Relaxed point defects in RuSi (P213)

Each is one defect in a periodic cell, named by the atoms that it adds and removes. Nearby atoms may have rearranged, and its site needn't be the most stable one. Unless it was free, the lattice is the bulk crystal's, which may come from another functional.

One interstitial O atom (ORu36Si36, charge -2), loosely relaxed in r2SCAN:
73
Lattice="0 -4.7053 -9.4105 -9.4105 0 4.7053 -4.7053 9.4105 0" pbc="T T T"
Ru -5.265 2.842 -7.601
Si -2.816 -2.747 -7.455
Si -5.072 -4.338 -6.681
Si -5.121 0.421 -6.668
Si -5.142 5.095 -6.665
Ru -7.571 -0.512 -6.544
Ru -2.923 -0.53 -6.483
Ru -7.586 4.136 -6.513
Ru -6.319 -2.956 -5.378
Ru -1.786 -2.927 -5.254
Ru -11.208 1.803 -5.288
Si -9.142 -1.871 -5.189
Ru -6.471 1.792 -5.242
Si -4.235 -1.924 -5.075
Si -9.01 2.813 -5.11
Si -4.283 2.764 -5.112
Si -11.335 -0.385 -4.302
Si -6.611 -0.399 -4.292
Si -1.928 -0.397 -4.283
Si -11.366 4.333 -4.305
Si -6.625 4.276 -4.3
Ru -8.947 -4.216 -4.185
Ru -8.872 0.642 -4.163
O -7.758 -1.846 -4.097
Ru -4.141 0.555 -4.126
Ru -8.809 5.242 -4.128
Ru -4.141 5.257 -4.144
Ru -10.076 -1.806 -2.909
Ru -5.217 -1.836 -2.866
Ru -10.006 2.93 -2.916
Ru -5.256 2.904 -2.907
Ru -5.255 7.603 -2.937
Si -12.194 1.949 -2.765
Si -7.457 1.926 -2.765
Si -2.773 1.945 -2.782
Si -7.456 6.646 -2.771
Si -7.468 -2.845 -2.667
Si -9.822 0.401 -1.946
Si -5.105 0.387 -1.917
Si -9.806 5.117 -1.932
Si -5.106 5.112 -1.939
Ru -2.874 -0.554 -1.784
Ru -7.602 4.128 -1.796
Ru -12.324 4.161 -1.795
Ru -2.895 4.156 -1.804
Ru -7.598 -0.552 -1.713
Ru -11.2 1.806 -0.558
Ru -6.484 1.794 -0.564
Ru -1.834 1.791 -0.589
Ru -6.48 6.49 -0.576
Ru -11.197 6.472 -0.521
Si -9.005 -1.952 -0.433
Si -8.996 2.774 -0.417
Si -4.277 2.759 -0.44
Si -8.98 7.468 -0.422
Si -4.293 7.491 -0.413
Si -11.348 4.278 0.417
Si -6.626 4.3 0.391
Si -6.62 8.982 0.418
Si -6.644 -0.398 0.453
Ru -4.128 0.543 0.549
Ru -8.834 5.269 0.536
Ru -4.114 5.271 0.531
Ru -8.849 0.588 0.578
Ru -5.24 2.935 1.735
Ru -9.968 2.91 1.796
Ru -9.949 7.599 1.787
Si -7.446 1.96 1.929
Si -7.461 6.626 1.942
Si -12.177 6.654 1.925
Si -9.82 0.394 2.78
Si -9.805 5.135 2.753
Ru -12.314 8.842 2.891

One interstitial O atom (ORu36Si36), loosely relaxed in r2SCAN:
73
Lattice="0 -4.7053 -9.4105 -9.4105 0 4.7053 -4.7053 9.4105 0" pbc="T T T"
Ru -5.278 2.89 -7.657
Si -2.863 -2.767 -7.461
Si -5.113 -4.29 -6.651
Si -5.122 0.421 -6.667
Si -5.158 5.07 -6.688
Ru -7.609 -0.569 -6.482
Ru -2.924 -0.533 -6.517
Ru -7.601 4.164 -6.516
Ru -6.517 -2.932 -5.27
Ru -1.764 -2.881 -5.293
Ru -11.204 1.802 -5.298
Ru -6.489 1.807 -5.293
Si -9.038 -1.961 -5.182
Si -4.288 -1.938 -5.147
Si -8.976 2.766 -5.129
Si -4.291 2.783 -5.145
Si -11.372 -0.386 -4.373
Si -11.349 4.228 -4.367
Si -6.618 -0.366 -4.28
Si -1.937 -0.407 -4.324
Si -6.628 4.322 -4.321
Ru -8.906 -4.191 -4.219
Ru -8.84 0.57 -4.154
Ru -4.137 0.578 -4.179
Ru -8.837 5.261 -4.167
Ru -4.113 5.306 -4.202
Ru -10.158 -1.844 -3.058
Ru -5.241 -1.796 -2.96
Ru -5.258 2.94 -2.952
Si -7.206 -3.091 -2.866
Ru -9.966 2.905 -2.94
Ru -5.27 7.617 -2.932
Si -12.168 1.925 -2.795
Si -7.43 1.933 -2.775
Si -2.764 1.969 -2.845
Si -7.472 6.653 -2.8
O -8.388 -2.071 -2.151
Si -9.834 0.381 -1.977
Si -5.098 0.46 -1.963
Si -5.11 5.141 -1.993
Ru -2.904 4.17 -1.852
Si -9.763 5.087 -1.937
Ru -2.918 -0.56 -1.829
Ru -7.375 -0.381 -1.781
Ru -12.305 4.139 -1.844
Ru -7.593 4.156 -1.823
Ru -1.834 1.78 -0.669
Ru -11.185 1.797 -0.589
Ru -6.49 6.497 -0.593
Ru -6.452 1.885 -0.545
Ru -11.078 6.48 -0.54
Si -4.296 7.476 -0.456
Si -8.953 -1.908 -0.411
Si -8.97 2.767 -0.441
Si -4.262 2.796 -0.421
Si -8.93 7.472 -0.404
Si -6.571 -0.346 0.44
Si -11.328 4.286 0.375
Si -6.608 4.295 0.387
Si -6.644 9.003 0.369
Ru -8.832 0.546 0.508
Ru -4.139 0.56 0.534
Ru -4.141 5.276 0.522
Ru -8.788 5.252 0.562
Ru -9.95 2.912 1.752
Ru -5.254 2.916 1.809
Ru -9.934 7.61 1.792
Si -7.468 1.95 1.908
Si -12.151 6.658 1.897
Si -7.468 6.656 1.924
Si -9.828 0.41 2.715
Si -9.805 5.112 2.756
Ru -12.317 8.854 2.86

One interstitial Na atom (NaRu36Si36, charge +1), loosely relaxed in r2SCAN:
73
Lattice="0 -4.7053 -9.4105 -9.4105 0 4.7053 -4.7053 9.4105 0" pbc="T T T"
Ru -5.264 2.96 -7.692
Si -2.739 -2.714 -7.497
Si -5.104 0.463 -6.665
Si -5.117 -4.21 -6.649
Ru -7.583 -0.424 -6.565
Si -5.103 5.163 -6.648
Ru -2.891 -0.536 -6.485
Ru -7.591 4.204 -6.519
Ru -6.522 -2.65 -5.393
Ru -1.723 -2.861 -5.313
Ru -6.452 1.862 -5.299
Ru -11.135 1.809 -5.242
Si -4.272 -1.921 -5.105
Si -8.963 -1.815 -5.139
Si -8.953 2.827 -5.076
Si -4.259 2.789 -5.105
Si -6.497 4.315 -4.354
Si -11.306 -0.387 -4.319
Si -6.577 -0.361 -4.32
Si -1.945 -0.397 -4.273
Ru -8.768 0.597 -4.164
Na -10.847 4.78 -4.192
Ru -4.119 5.289 -4.158
Ru -8.885 -4.009 -4.13
Ru -4.133 0.585 -4.14
Ru -8.591 5.3 -4.141
Si -12.527 3.349 -4.001
Ru -5.251 7.626 -2.974
Ru -5.214 -1.794 -2.887
Ru -9.953 -1.704 -2.908
Ru -5.233 2.911 -2.912
Si -7.455 -2.667 -2.816
Si -7.443 1.972 -2.757
Si -2.749 1.985 -2.758
Ru -9.862 2.845 -2.805
Si -7.471 6.735 -2.757
Si -11.988 1.692 -2.578
Si -5.14 5.087 -1.967
Si -5.094 0.427 -1.934
Si -9.717 0.469 -1.91
Si -9.721 5.127 -1.886
Ru -7.549 -0.513 -1.791
Ru -2.869 -0.484 -1.783
Ru -12.302 4.118 -1.783
Ru -7.551 4.159 -1.751
Ru -2.884 4.207 -1.801
Si -4.508 7.303 -0.79
Ru -6.45 1.819 -0.559
Ru -1.777 1.871 -0.554
Ru -11.204 6.508 -0.582
Ru -6.576 6.499 -0.577
Ru -11.161 1.785 -0.454
Si -8.941 -1.907 -0.448
Si -8.949 2.786 -0.395
Si -4.251 2.807 -0.428
Si -9.009 7.525 -0.425
Si -6.617 -0.37 0.426
Si -11.314 4.321 0.431
Si -6.65 4.325 0.433
Si -6.637 9.08 0.418
Ru -8.868 5.309 0.541
Ru -4.102 5.337 0.544
Ru -8.802 0.59 0.58
Ru -4.125 0.602 0.565
Ru -5.226 2.994 1.739
Ru -9.936 2.948 1.808
Ru -9.969 7.664 1.796
Si -7.45 2.035 1.875
Si -12.128 6.66 1.928
Si -7.489 6.705 1.914
Si -9.805 0.469 2.769
Si -9.791 5.161 2.752
Ru -12.348 8.849 2.964

One interstitial Na atom (NaRu36Si36, charge -1), loosely relaxed in r2SCAN:
73
Lattice="0 -4.7053 -9.4105 -9.4105 0 4.7053 -4.7053 9.4105 0" pbc="T T T"
Si -2.758 -2.779 -7.476
Ru -5.264 2.837 -7.54
Si -5.048 -4.351 -6.704
Ru -7.454 -0.501 -6.601
Si -5.147 0.375 -6.618
Si -5.103 5.08 -6.605
Ru -7.581 4.121 -6.489
Ru -2.922 -0.528 -6.404
Ru -6.271 -3.024 -5.293
Ru -1.777 -2.939 -5.265
Ru -11.151 1.787 -5.268
Ru -6.473 1.79 -5.221
Na -8.494 -2.3 -5.125
Si -4.194 -2.005 -5.069
Si -4.28 2.744 -5.067
Si -8.944 2.783 -5.071
Si -6.599 -0.445 -4.317
Si -11.304 4.217 -4.332
Si -6.587 4.258 -4.289
Si -1.919 -0.406 -4.227
Ru -8.816 0.547 -4.181
Ru -4.15 0.536 -4.105
Ru -13.52 4.995 -4.052
Ru -8.775 5.19 -4.1
Ru -4.12 5.25 -4.114
Si -11.488 -0.086 -3.82
Ru -5.261 -1.866 -2.916
Ru -10.03 -1.754 -2.908
Ru -9.969 2.857 -2.877
Ru -5.24 2.885 -2.882
Ru -5.238 7.592 -2.919
Si -7.481 -2.849 -2.751
Si -7.428 1.904 -2.751
Si -2.773 1.925 -2.778
Si -7.432 6.603 -2.771
Si -12.237 1.991 -2.672
Si -5.122 0.344 -1.918
Si -9.761 0.421 -1.876
Si -9.805 5.067 -1.924
Si -5.115 5.108 -1.922
Ru -7.589 -0.586 -1.804
Ru -2.905 -0.628 -1.814
Ru -7.576 4.095 -1.779
Ru -12.305 4.117 -1.708
Ru -2.92 4.152 -1.722
Ru -1.84 1.648 -0.617
Ru -11.193 6.473 -0.56
Ru -6.476 6.487 -0.567
Ru -11.192 1.781 -0.505
Ru -6.472 1.754 -0.542
Si -8.99 7.45 -0.46
Si -8.991 -1.961 -0.426
Si -4.269 2.701 -0.438
Si -8.973 2.76 -0.396
Si -4.274 7.503 -0.405
Si -6.648 -0.443 0.415
Si -6.576 4.271 0.41
Si -6.591 8.915 0.41
Ru -4.103 0.497 0.532
Si -11.332 4.295 0.452
Ru -8.805 5.26 0.475
Ru -8.847 0.564 0.581
Ru -4.194 5.306 0.587
Ru -5.17 2.852 1.752
Ru -9.956 2.97 1.819
Ru -9.907 7.578 1.753
Si -7.362 1.915 1.908
Si -12.144 6.629 1.936
Si -7.423 6.624 1.926
Si -9.574 5.367 2.645
Si -9.774 0.35 2.813
Ru -12.258 8.829 2.843
Si -10.278 3.706 4.029

One interstitial Na atom (NaRu36Si36, atomic moments summing to 1 μB), relaxed in r2SCAN:
73
Lattice="0 -4.7053 -9.4105 -9.4105 0 4.7053 -4.7053 9.4105 0" pbc="T T T"
Ru -5.272 2.954 -7.693
Si -2.74 -2.708 -7.496
Si -5.104 0.469 -6.67
Si -5.125 -4.213 -6.644
Ru -7.586 -0.416 -6.577
Si -5.104 5.156 -6.646
Ru -2.892 -0.531 -6.481
Ru -7.592 4.203 -6.519
Ru -6.519 -2.631 -5.392
Ru -1.724 -2.864 -5.319
Ru -6.453 1.863 -5.295
Ru -11.129 1.805 -5.239
Si -4.274 -1.919 -5.102
Si -8.954 -1.814 -5.136
Si -8.949 2.824 -5.075
Si -4.26 2.789 -5.107
Si -6.498 4.314 -4.356
Si -11.304 -0.388 -4.32
Si -6.57 -0.369 -4.329
Si -1.95 -0.393 -4.273
Ru -8.761 0.592 -4.162
Na -10.849 4.784 -4.194
Ru -4.119 5.284 -4.155
Ru -8.891 -4.005 -4.124
Ru -4.138 0.589 -4.139
Ru -8.587 5.303 -4.137
Si -12.535 3.352 -4.008
Ru -5.266 7.625 -2.977
Ru -5.215 -1.797 -2.873
Ru -9.952 -1.698 -2.907
Ru -5.232 2.911 -2.911
Si -7.453 -2.667 -2.815
Si -7.444 1.972 -2.755
Si -2.746 1.981 -2.756
Ru -9.857 2.844 -2.808
Si -7.476 6.741 -2.756
Si -11.981 1.694 -2.584
Si -5.14 5.086 -1.962
Si -5.092 0.426 -1.934
Si -9.717 0.47 -1.908
Si -9.719 5.128 -1.888
Ru -7.55 -0.514 -1.787
Ru -2.861 -0.474 -1.778
Ru -12.3 4.112 -1.786
Ru -2.883 4.206 -1.803
Ru -7.548 4.156 -1.745
Si -4.518 7.306 -0.797
Ru -6.449 1.814 -0.559
Ru -11.208 6.509 -0.579
Ru -6.586 6.498 -0.582
Ru -11.16 1.788 -0.454
Ru -1.773 1.878 -0.549
Si -8.943 -1.911 -0.446
Si -8.948 2.783 -0.396
Si -4.249 2.806 -0.428
Si -9.009 7.525 -0.432
Si -6.617 -0.376 0.43
Si -11.315 4.317 0.424
Si -6.652 4.327 0.434
Si -6.636 9.083 0.422
Ru -8.874 5.307 0.535
Ru -4.095 5.342 0.539
Ru -8.802 0.588 0.583
Ru -4.124 0.603 0.57
Ru -5.228 2.997 1.734
Ru -9.936 2.948 1.808
Ru -9.962 7.657 1.792
Si -7.45 2.035 1.878
Si -12.125 6.656 1.927
Si -7.494 6.705 1.914
Si -9.793 5.162 2.746
Si -9.799 0.464 2.778
Ru -12.34 8.835 2.959

One interstitial Fe atom (FeRu36Si36, charge +2), relaxed in r2SCAN:
73
Lattice="0 -4.7053 -9.4105 -9.4105 0 4.7053 -4.7053 9.4105 0" pbc="T T T"
Ru -5.275 2.916 -7.634
Si -2.781 -2.745 -7.483
Si -5.096 -4.279 -6.683
Si -5.105 0.428 -6.655
Si -5.146 5.118 -6.664
Ru -7.58 -0.574 -6.497
Ru -2.887 -0.518 -6.521
Ru -7.6 4.175 -6.489
Ru -6.479 -2.93 -5.3
Ru -1.791 -2.889 -5.291
Ru -11.2 1.76 -5.293
Ru -6.501 1.795 -5.276
Si -9.011 -1.923 -5.157
Si -4.259 -1.898 -5.155
Si -8.961 2.743 -5.15
Si -4.325 2.736 -5.091
Si -11.312 4.039 -4.603
Si -11.36 -0.423 -4.31
Si -6.616 -0.382 -4.31
Si -1.93 -0.387 -4.306
Si -6.593 4.304 -4.298
Ru -8.828 -4.151 -4.2
Ru -8.842 0.563 -4.162
Ru -4.145 0.55 -4.155
Ru -8.803 5.277 -4.144
Ru -4.167 5.272 -4.141
Fe -11.051 5.37 -3.062
Ru -9.99 -1.789 -2.924
Ru -5.28 -1.773 -2.936
Ru -9.921 2.909 -2.923
Ru -5.259 2.884 -2.904
Ru -5.286 7.622 -2.929
Si -7.699 -2.486 -2.797
Si -7.467 1.932 -2.76
Si -2.769 1.944 -2.784
Si -12.183 1.955 -2.762
Si -7.45 6.665 -2.788
Si -9.844 0.458 -1.958
Si -5.115 0.437 -1.939
Si -5.104 5.115 -1.936
Ru -2.924 -0.552 -1.81
Ru -7.636 -0.479 -1.765
Ru -7.518 4.125 -1.762
Ru -2.9 4.148 -1.809
Ru -12.411 4.106 -1.721
Si -9.519 5.161 -1.698
Ru -11.191 1.815 -0.564
Ru -1.782 1.796 -0.579
Ru -11.204 6.528 -0.563
Ru -6.494 6.509 -0.566
Ru -6.483 1.789 -0.539
Si -9.001 -1.913 -0.396
Si -8.977 2.755 -0.423
Si -4.279 2.77 -0.426
Si -8.974 7.498 -0.394
Si -4.318 7.486 -0.44
Si -6.64 -0.411 0.427
Si -11.37 4.296 0.433
Si -6.594 4.309 0.439
Si -6.623 9.007 0.39
Ru -4.119 0.568 0.549
Ru -4.13 5.283 0.542
Ru -8.864 0.578 0.552
Ru -8.821 5.257 0.586
Ru -9.967 2.917 1.783
Ru -5.234 2.916 1.794
Ru -9.942 7.609 1.785
Si -7.457 1.942 1.9
Si -12.156 6.623 1.877
Si -7.461 6.674 1.932
Si -9.848 0.404 2.751
Si -9.798 5.095 2.774
Ru -12.341 8.823 2.809

One interstitial Fe atom (FeRu36Si36, charge +4), loosely relaxed in r2SCAN:
73
Lattice="0 -4.7053 -9.4105 -9.4105 0 4.7053 -4.7053 9.4105 0" pbc="T T T"
Ru -5.245 2.897 -7.621
Si -2.76 -2.773 -7.492
Si -5.123 0.418 -6.659
Si -5.128 5.121 -6.671
Si -5.162 -4.312 -6.597
Ru -2.84 -0.481 -6.57
Ru -7.609 -0.529 -6.5
Ru -7.595 4.119 -6.541
Ru -6.862 -2.923 -5.49
Ru -1.813 -2.897 -5.28
Si -4.143 -1.795 -5.283
Ru -11.23 1.793 -5.26
Ru -6.475 1.763 -5.255
Si -9 2.682 -5.213
Si -4.252 2.75 -5.154
Si -9.095 -1.854 -5.138
Si -6.406 4.232 -4.415
Si -11.35 -0.402 -4.3
Si -1.915 -0.398 -4.302
Si -11.411 4.201 -4.287
Ru -8.888 -4.136 -4.176
Si -6.641 -0.461 -4.227
Ru -4.133 0.54 -4.155
Ru -8.84 0.556 -4.158
Ru -8.634 4.897 -4.159
Ru -4.138 5.267 -4.181
Fe -5.392 -2.985 -4.014
Ru -9.981 -1.798 -2.922
Ru -9.941 2.876 -2.922
Ru -5.222 2.894 -2.89
Ru -5.309 7.577 -2.906
Si -7.453 1.938 -2.773
Si -12.184 1.964 -2.796
Si -2.753 1.96 -2.793
Si -7.497 6.558 -2.758
Si -7.568 -2.76 -2.717
Ru -5.217 -1.573 -2.519
Si -9.821 0.42 -1.945
Si -4.993 0.674 -1.873
Si -5.112 5.124 -1.949
Ru -7.636 -0.559 -1.785
Ru -2.878 -0.572 -1.785
Ru -7.613 4.13 -1.758
Ru -12.299 4.179 -1.817
Ru -2.903 4.161 -1.792
Si -9.823 5.06 -1.846
Ru -11.213 1.816 -0.585
Ru -1.812 1.795 -0.579
Ru -6.508 1.821 -0.531
Ru -11.196 6.518 -0.537
Ru -6.504 6.488 -0.545
Si -9.026 -1.912 -0.401
Si -9.011 2.753 -0.433
Si -4.264 2.803 -0.368
Si -4.318 7.456 -0.43
Si -8.905 7.466 -0.294
Si -6.663 -0.409 0.424
Si -11.348 4.295 0.411
Si -6.62 4.3 0.438
Si -6.617 8.993 0.409
Ru -8.903 0.53 0.536
Ru -4.144 0.554 0.577
Ru -8.848 5.256 0.579
Ru -4.153 5.262 0.55
Si -7.545 2.04 1.703
Ru -9.978 2.916 1.781
Ru -5.24 2.885 1.835
Ru -9.997 7.619 1.813
Si -12.206 6.632 1.938
Si -7.442 6.621 1.933
Si -9.845 0.405 2.756
Si -9.834 5.124 2.77
Ru -12.363 8.816 2.917

One interstitial Fe atom (FeRu36Si36, atomic moments summing to 2 μB), relaxed in r2SCAN:
73
Lattice="0 -4.7053 -9.4105 -9.4105 0 4.7053 -4.7053 9.4105 0" pbc="T T T"
Ru -5.28 2.894 -7.622
Si -2.775 -2.74 -7.484
Si -5.086 -4.28 -6.679
Si -5.105 0.427 -6.657
Si -5.153 5.109 -6.665
Ru -7.582 -0.566 -6.506
Ru -2.891 -0.517 -6.518
Ru -7.593 4.165 -6.494
Ru -6.464 -2.921 -5.311
Ru -1.785 -2.889 -5.293
Ru -11.197 1.77 -5.306
Ru -6.504 1.789 -5.272
Si -8.998 -1.939 -5.155
Si -4.265 -1.906 -5.147
Si -4.335 2.723 -5.073
Si -8.96 2.754 -5.131
Si -11.282 4.058 -4.622
Si -11.352 -0.413 -4.314
Si -6.622 -0.39 -4.31
Si -1.937 -0.388 -4.304
Si -6.6 4.31 -4.295
Ru -8.862 -4.172 -4.2
Ru -8.843 0.556 -4.176
Ru -8.793 5.292 -4.157
Ru -4.153 0.549 -4.14
Ru -4.182 5.257 -4.133
Fe -11.092 5.335 -3.021
Ru -9.988 -1.782 -2.929
Ru -5.272 -1.774 -2.943
Ru -9.919 2.869 -2.912
Ru -5.266 2.881 -2.898
Ru -5.289 7.628 -2.934
Si -7.697 -2.478 -2.813
Si -7.479 1.932 -2.758
Si -2.76 1.944 -2.788
Si -12.176 1.953 -2.758
Si -7.454 6.675 -2.79
Si -9.851 0.475 -1.963
Si -5.117 0.424 -1.938
Si -5.104 5.114 -1.929
Ru -7.641 -0.465 -1.773
Ru -2.913 -0.541 -1.798
Ru -7.502 4.125 -1.756
Ru -2.9 4.15 -1.81
Ru -12.432 4.089 -1.702
Si -9.498 5.184 -1.72
Ru -1.786 1.806 -0.58
Ru -6.488 6.517 -0.572
Ru -11.204 1.814 -0.537
Ru -6.477 1.782 -0.54
Ru -11.228 6.527 -0.536
Si -8.993 -1.921 -0.4
Si -8.986 2.763 -0.429
Si -4.279 2.769 -0.429
Si -8.99 7.497 -0.411
Si -4.308 7.499 -0.432
Si -6.648 -0.419 0.42
Si -11.37 4.296 0.43
Si -6.589 4.317 0.44
Si -6.61 9.008 0.394
Ru -4.124 5.286 0.534
Ru -8.866 0.586 0.553
Ru -4.109 0.57 0.553
Ru -8.816 5.261 0.573
Ru -9.96 2.924 1.785
Ru -5.236 2.914 1.785
Ru -9.932 7.615 1.78
Si -7.452 1.945 1.902
Si -12.156 6.625 1.864
Si -7.465 6.668 1.933
Si -9.841 0.406 2.76
Si -9.794 5.103 2.768
Ru -12.335 8.826 2.793

One interstitial Fe atom (FeRu36Si36, charge -2), relaxed in r2SCAN:
73
Lattice="0 -4.7053 -9.4105 -9.4105 0 4.7053 -4.7053 9.4105 0" pbc="T T T"
Ru -5.267 2.881 -7.642
Si -2.8 -2.759 -7.499
Si -5.07 -4.371 -6.708
Si -5.157 0.399 -6.683
Si -5.15 5.098 -6.686
Ru -7.549 -0.549 -6.555
Ru -2.942 -0.551 -6.482
Ru -7.588 4.148 -6.539
Ru -6.407 -3.028 -5.375
Ru -1.803 -2.921 -5.287
Si -9.306 -1.888 -5.332
Ru -11.17 1.781 -5.257
Ru -6.457 1.903 -5.281
Si -4.269 -1.989 -5.113
Si -8.97 2.781 -5.102
Si -4.272 2.796 -5.086
Si -11.377 -0.4 -4.28
Si -1.939 -0.425 -4.294
Si -6.424 -0.126 -4.274
Si -11.357 4.245 -4.341
Si -6.615 4.284 -4.311
Ru -8.892 -4.22 -4.211
Ru -8.822 5.202 -4.16
Fe -7.675 -1.743 -4.076
Ru -8.85 0.571 -4.098
Ru -4.136 0.557 -4.138
Ru -4.173 5.258 -4.146
Ru -5.222 -1.853 -2.878
Ru -10.003 -1.757 -2.927
Ru -9.988 2.912 -2.895
Ru -5.268 2.891 -2.871
Ru -5.289 7.594 -2.918
Si -12.187 1.924 -2.769
Si -7.481 1.947 -2.756
Si -2.804 1.957 -2.786
Si -7.501 6.617 -2.774
Si -7.538 -3.005 -2.461
Si -9.857 0.424 -1.909
Si -5.112 0.371 -1.911
Si -9.792 5.116 -1.936
Si -5.116 5.103 -1.939
Ru -7.649 -0.594 -1.775
Ru -2.906 -0.595 -1.803
Ru -12.324 4.13 -1.792
Ru -7.601 4.124 -1.784
Ru -2.902 4.177 -1.793
Ru -6.517 1.749 -0.554
Ru -1.904 1.742 -0.608
Ru -11.23 1.79 -0.554
Ru -6.49 6.472 -0.575
Si -4.297 2.735 -0.452
Ru -11.167 6.431 -0.458
Si -9.024 -1.936 -0.386
Si -9.005 2.753 -0.42
Si -8.97 7.422 -0.434
Si -4.292 7.493 -0.434
Si -6.653 -0.461 0.432
Si -11.384 4.25 0.445
Si -6.62 4.27 0.43
Si -6.628 8.96 0.387
Ru -4.146 0.501 0.524
Ru -4.139 5.269 0.545
Ru -8.865 0.546 0.565
Ru -8.818 5.231 0.557
Ru -5.214 2.862 1.744
Ru -9.986 2.894 1.786
Ru -9.917 7.556 1.787
Si -7.437 1.924 1.895
Si -12.148 6.592 1.939
Si -7.452 6.617 1.924
Si -9.809 0.366 2.79
Si -9.784 5.121 2.766
Ru -12.282 8.794 2.841

One interstitial Fe atom (FeRu36Si36, charge -4), relaxed in r2SCAN:
73
Lattice="0 -4.7053 -9.4105 -9.4105 0 4.7053 -4.7053 9.4105 0" pbc="T T T"
Ru -5.255 2.886 -7.648
Si -2.796 -2.767 -7.503
Si -5.058 -4.374 -6.712
Si -5.17 0.39 -6.677
Si -5.151 5.113 -6.696
Ru -7.518 -0.562 -6.576
Ru -7.575 4.145 -6.56
Ru -2.945 -0.552 -6.479
Ru -6.395 -3.039 -5.376
Ru -1.807 -2.911 -5.277
Si -9.318 -1.888 -5.325
Ru -11.184 1.794 -5.257
Ru -6.451 1.93 -5.285
Si -4.26 -2 -5.118
Si -8.968 2.781 -5.106
Si -4.27 2.797 -5.072
Si -11.368 -0.401 -4.275
Si -1.943 -0.43 -4.293
Si -6.434 -0.113 -4.278
Si -11.347 4.238 -4.344
Si -6.607 4.277 -4.322
Ru -8.869 -4.236 -4.225
Ru -8.818 5.18 -4.176
Fe -7.679 -1.739 -4.082
Ru -8.864 0.581 -4.112
Ru -4.145 0.553 -4.133
Ru -4.181 5.259 -4.139
Ru -5.202 -1.883 -2.901
Ru -10.012 -1.774 -2.905
Ru -9.991 2.911 -2.885
Ru -5.261 2.899 -2.853
Ru -5.284 7.598 -2.912
Si -12.193 1.933 -2.761
Si -7.48 1.945 -2.751
Si -2.817 1.968 -2.795
Si -7.501 6.604 -2.777
Si -7.56 -2.985 -2.45
Si -5.141 0.345 -1.913
Si -9.856 0.427 -1.92
Si -9.798 5.131 -1.941
Si -5.115 5.107 -1.933
Ru -2.915 -0.614 -1.806
Ru -7.635 -0.538 -1.773
Ru -12.331 4.137 -1.774
Ru -7.608 4.133 -1.784
Ru -2.898 4.194 -1.784
Ru -1.926 1.74 -0.628
Ru -6.486 6.467 -0.572
Ru -11.234 1.783 -0.548
Ru -6.52 1.763 -0.54
Si -4.293 2.726 -0.462
Si -9.016 -1.926 -0.395
Si -9.009 2.759 -0.416
Ru -11.191 6.42 -0.445
Si -8.988 7.409 -0.443
Si -4.284 7.49 -0.436
Si -6.658 -0.456 0.43
Si -6.617 4.258 0.437
Si -6.622 8.962 0.377
Ru -4.146 0.487 0.512
Si -11.391 4.254 0.457
Ru -8.87 0.554 0.573
Ru -8.809 5.232 0.562
Ru -4.135 5.266 0.554
Ru -5.189 2.847 1.744
Ru -10 2.901 1.789
Ru -9.927 7.561 1.788
Si -7.43 1.924 1.898
Si -12.147 6.593 1.936
Si -7.438 6.611 1.921
Si -9.809 0.37 2.803
Si -9.765 5.118 2.787
Ru -12.285 8.799 2.832

One interstitial Fe atom (FeRu36Si36, charge -3, atomic moments summing to 1 μB), loosely relaxed in r2SCAN:
73
Lattice="0 -4.7053 -9.4105 -9.4105 0 4.7053 -4.7053 9.4105 0" pbc="T T T"
Ru -5.263 2.883 -7.647
Si -2.803 -2.765 -7.498
Si -5.063 -4.376 -6.713
Si -5.163 0.394 -6.681
Si -5.15 5.105 -6.692
Ru -7.53 -0.556 -6.559
Ru -2.945 -0.551 -6.48
Ru -7.582 4.145 -6.546
Ru -6.389 -3.042 -5.383
Ru -1.807 -2.921 -5.279
Si -9.317 -1.895 -5.332
Ru -11.177 1.789 -5.256
Ru -6.449 1.914 -5.283
Si -4.268 -1.991 -5.114
Si -8.97 2.784 -5.106
Si -4.269 2.798 -5.082
Si -11.371 -0.399 -4.279
Si -1.938 -0.428 -4.296
Si -6.429 -0.117 -4.271
Si -11.352 4.245 -4.338
Si -6.612 4.28 -4.314
Ru -8.879 -4.223 -4.22
Ru -8.82 5.198 -4.162
Fe -7.687 -1.736 -4.078
Ru -8.856 0.591 -4.11
Ru -4.138 0.555 -4.136
Ru -4.174 5.26 -4.145
Ru -5.22 -1.866 -2.885
Ru -10.028 -1.775 -2.916
Ru -9.987 2.911 -2.893
Ru -5.265 2.891 -2.866
Ru -5.286 7.596 -2.918
Si -12.189 1.927 -2.767
Si -7.48 1.944 -2.753
Si -2.809 1.964 -2.793
Si -7.498 6.613 -2.775
Si -7.543 -2.996 -2.456
Si -9.851 0.416 -1.919
Si -5.122 0.36 -1.911
Si -9.795 5.12 -1.936
Si -5.115 5.105 -1.937
Ru -7.635 -0.569 -1.757
Ru -2.909 -0.602 -1.805
Ru -12.325 4.133 -1.784
Ru -7.603 4.126 -1.785
Ru -2.901 4.186 -1.788
Ru -1.918 1.739 -0.62
Ru -11.231 1.785 -0.556
Ru -6.489 6.471 -0.575
Ru -6.516 1.755 -0.547
Si -4.295 2.731 -0.458
Ru -11.176 6.431 -0.454
Si -9.022 -1.934 -0.392
Si -9.007 2.752 -0.418
Si -8.976 7.418 -0.437
Si -4.289 7.492 -0.435
Si -6.655 -0.457 0.438
Si -11.386 4.253 0.449
Si -6.619 4.267 0.431
Si -6.626 8.962 0.382
Ru -4.147 0.495 0.518
Ru -4.139 5.268 0.548
Ru -8.867 0.547 0.572
Ru -8.812 5.232 0.558
Ru -5.21 2.855 1.741
Ru -9.993 2.901 1.785
Ru -9.919 7.556 1.787
Si -7.438 1.923 1.9
Si -12.149 6.594 1.941
Si -7.445 6.614 1.924
Si -9.81 0.368 2.797
Si -9.774 5.121 2.776
Ru -12.286 8.796 2.843
